Relaxed structures: Pm-3m TaIr3(100) on I4/mcm Cr5B3(001)

2 cells of TaIr3(100) on 1 of Cr5B3(001), with [01-1] along [100]; the film is strained by −1.7% and −1.7% in the plane and +1.3% along its normal. The learned potential PET-MAD placed the film on the substrate, for up to three pairs of terminations. DFT then relaxed up to 6 Å on each side of the interface, with the rest of the substrate held and the rest of the film rigid, and the same atoms of each slab alone.

The strained slab of Pm-3m TaIr3(100) alone (18 Ir and 6 Ta atoms), relaxed in r2SCAN+rVV10:
24
Lattice="5.4044 0 0 0 5.4044 0 0 0 23.04" pbc="T T F"
Ir 2.698 2.699 6.647
Ir 5.4 2.699 6.647
Ir 2.698 5.401 6.647
Ir 5.4 5.401 6.647
Ta 1.347 1.348 8.446
Ta 4.049 4.05 8.446
Ir 4.049 1.348 8.551
Ir 1.347 4.05 8.551
Ir 2.698 2.699 10.501
Ir 5.4 2.699 10.501
Ir 2.698 5.401 10.501
Ir 5.4 5.401 10.501
Ta 1.347 1.349 12.431
Ta 4.049 4.051 12.431
Ir 4.049 1.347 12.471
Ir 1.346 4.049 12.471
Ir 2.698 2.698 14.446
Ir 5.401 2.698 14.446
Ir 2.699 5.4 14.446
Ir 5.4 5.4 14.446
Ir 4.049 1.346 16.358
Ta 1.351 1.351 16.377
Ir 1.347 4.048 16.358
Ta 4.053 4.053 16.377

The interface (18 B, 30 Cr, 18 Ir and 6 Ta atoms), relaxed in r2SCAN+rVV10:
72
Lattice="5.4044 0 0 0 5.4044 0 0 0 38.4" pbc="T T F"
B 0.003 0.001 6.651
B 2.703 2.704 6.65
Cr 1.73 0.974 7.252
Cr 4.429 1.729 7.253
Cr 0.973 3.678 7.254
Cr 3.675 4.433 7.253
B 3.327 0.625 8.667
B 0.624 2.077 8.665
B 4.779 3.327 8.665
B 2.077 4.78 8.667
Cr 0 0.001 8.81
Cr 2.701 2.703 8.809
Cr 1.777 0.927 10.161
Cr 4.479 1.778 10.161
Cr 0.924 3.628 10.161
Cr 3.628 4.48 10.16
B 0 0 11.182
B 2.702 2.702 11.182
Cr 3.629 0.926 12.201
Cr 0.926 1.776 12.201
Cr 4.478 3.629 12.201
Cr 1.776 4.478 12.201
Cr 0 0 13.641
B 2.064 0.638 13.641
B 4.766 2.064 13.641
Cr 2.702 2.702 13.641
B 0.638 3.34 13.641
B 3.34 4.766 13.641
Cr 3.629 0.926 15.08
Cr 0.926 1.776 15.08
Cr 4.478 3.629 15.08
Cr 1.776 4.478 15.08
B 0 0 16.108
B 2.702 2.703 16.108
Cr 1.777 0.926 17.116
Cr 4.479 1.778 17.117
Cr 0.925 3.628 17.116
Cr 3.627 4.48 17.116
Cr 0 0.001 18.584
B 3.321 0.619 18.579
B 0.618 2.085 18.579
Cr 2.702 2.703 18.586
B 4.786 3.321 18.579
B 2.084 4.787 18.579
Cr 1.718 0.985 19.948
Cr 0.985 3.688 19.948
Cr 3.687 4.421 19.949
Cr 4.419 1.718 19.95
Ta 0.001 0.005 21.989
Ir 2.704 0.006 22.044
Ir 0.001 2.708 22.044
Ta 2.704 2.707 21.988
Ir 4.039 1.341 23.972
Ir 1.337 1.372 23.971
Ir 4.07 4.043 23.972
Ir 1.368 4.074 23.971
Ta 0.002 0.005 25.97
Ir 2.704 0.006 25.951
Ir 0.001 2.708 25.951
Ta 2.704 2.708 25.97
Ir 1.352 1.357 27.917
Ir 4.055 1.357 27.916
Ir 1.353 4.059 27.916
Ir 4.054 4.059 27.917
Ta 0.002 0.005 29.939
Ir 2.704 0.005 29.906
Ir 0.002 2.707 29.906
Ta 2.704 2.707 29.939
Ir 1.355 1.356 31.765
Ir 4.057 1.354 31.766
Ir 1.355 4.056 31.766
Ir 4.057 4.058 31.765

The strained slab of Pm-3m TaIr3(100) alone (18 Ir and 6 Ta atoms), relaxed in r2SCAN+rVV10:
24
Lattice="5.4044 0 0 0 5.4044 0 0 0 23.04" pbc="T T F"
Ta 0.003 0.013 6.662
Ir 2.704 0.012 6.672
Ir 0.002 2.714 6.672
Ta 2.706 2.715 6.662
Ir 1.353 1.363 8.58
Ir 4.056 1.363 8.58
Ir 1.354 4.065 8.58
Ir 4.056 4.065 8.58
Ta 0.003 0.012 10.599
Ir 2.705 0.012 10.556
Ir 0.003 2.714 10.556
Ta 2.705 2.714 10.599
Ir 1.353 1.363 12.525
Ir 4.056 1.363 12.524
Ir 1.354 4.065 12.524
Ir 4.055 4.065 12.525
Ta 0.003 0.012 14.546
Ir 2.705 0.011 14.514
Ir 0.003 2.714 14.514
Ta 2.705 2.714 14.546
Ir 1.356 1.363 16.373
Ir 4.058 1.361 16.374
Ir 1.356 4.063 16.374
Ir 4.058 4.065 16.373

The interface (18 B, 30 Cr, 18 Ir and 6 Ta atoms), relaxed in r2SCAN+rVV10:
72
Lattice="5.4044 0 0 0 5.4044 0 0 0 38.4" pbc="T T F"
Cr 3.63 0.932 6.824
Cr 0.933 1.769 6.823
Cr 4.473 3.633 6.822
Cr 1.768 4.48 6.822
Cr 0.002 0.001 8.098
Cr 2.704 2.705 8.097
B 2.075 0.63 8.18
B 4.777 2.074 8.176
B 0.629 3.33 8.176
B 3.332 4.778 8.176
Cr 3.632 0.93 9.642
Cr 0.93 1.774 9.642
Cr 4.476 3.632 9.642
Cr 1.774 4.475 9.642
B 0.002 0 10.656
B 2.703 2.703 10.657
Cr 1.776 0.926 11.667
Cr 4.478 1.776 11.667
Cr 0.926 3.629 11.667
Cr 3.629 4.478 11.667
Cr 0 0 13.106
B 3.34 0.638 13.106
B 0.638 2.064 13.106
Cr 2.702 2.702 13.106
B 4.766 3.34 13.106
B 2.064 4.766 13.106
Cr 1.776 0.926 14.545
Cr 4.478 1.776 14.545
Cr 0.926 3.629 14.545
Cr 3.629 4.478 14.545
B 0 0 15.569
B 2.702 2.702 15.569
Cr 3.623 0.922 16.588
Cr 0.921 1.78 16.59
Cr 4.482 3.624 16.591
Cr 1.78 4.482 16.588
B 2.054 0.647 18.026
B 4.759 2.058 18.033
B 0.644 3.346 18.033
B 3.349 4.757 18.026
Cr 5.404 0 18.066
Cr 2.701 2.702 18.066
Cr 3.597 0.895 19.434
Cr 1.806 4.508 19.434
Cr 0.902 1.799 19.462
Cr 4.501 3.604 19.462
B 5.404 0 20.376
B 2.701 2.702 20.376
Ir 4.328 1.626 21.697
Ir 1.075 3.778 21.697
Ta 1.619 1.082 21.872
Ta 3.783 4.322 21.872
Ir 2.701 2.701 23.745
Ir 5.403 5.404 23.745
Ir 5.403 2.701 23.903
Ir 2.7 5.403 23.981
Ir 4.043 1.342 25.796
Ta 1.318 1.382 25.833
Ta 4.084 4.021 25.833
Ir 1.358 4.061 25.796
Ir 2.7 2.701 27.78
Ir 5.403 2.701 27.778
Ir 2.701 5.404 27.778
Ir 5.402 5.404 27.78
Ta 1.35 1.35 29.801
Ir 4.052 1.35 29.768
Ir 1.35 4.052 29.768
Ta 4.053 4.052 29.801
Ir 0.001 2.699 31.629
Ir 2.703 2.701 31.628
Ir 0 5.403 31.628
Ir 2.703 5.401 31.629
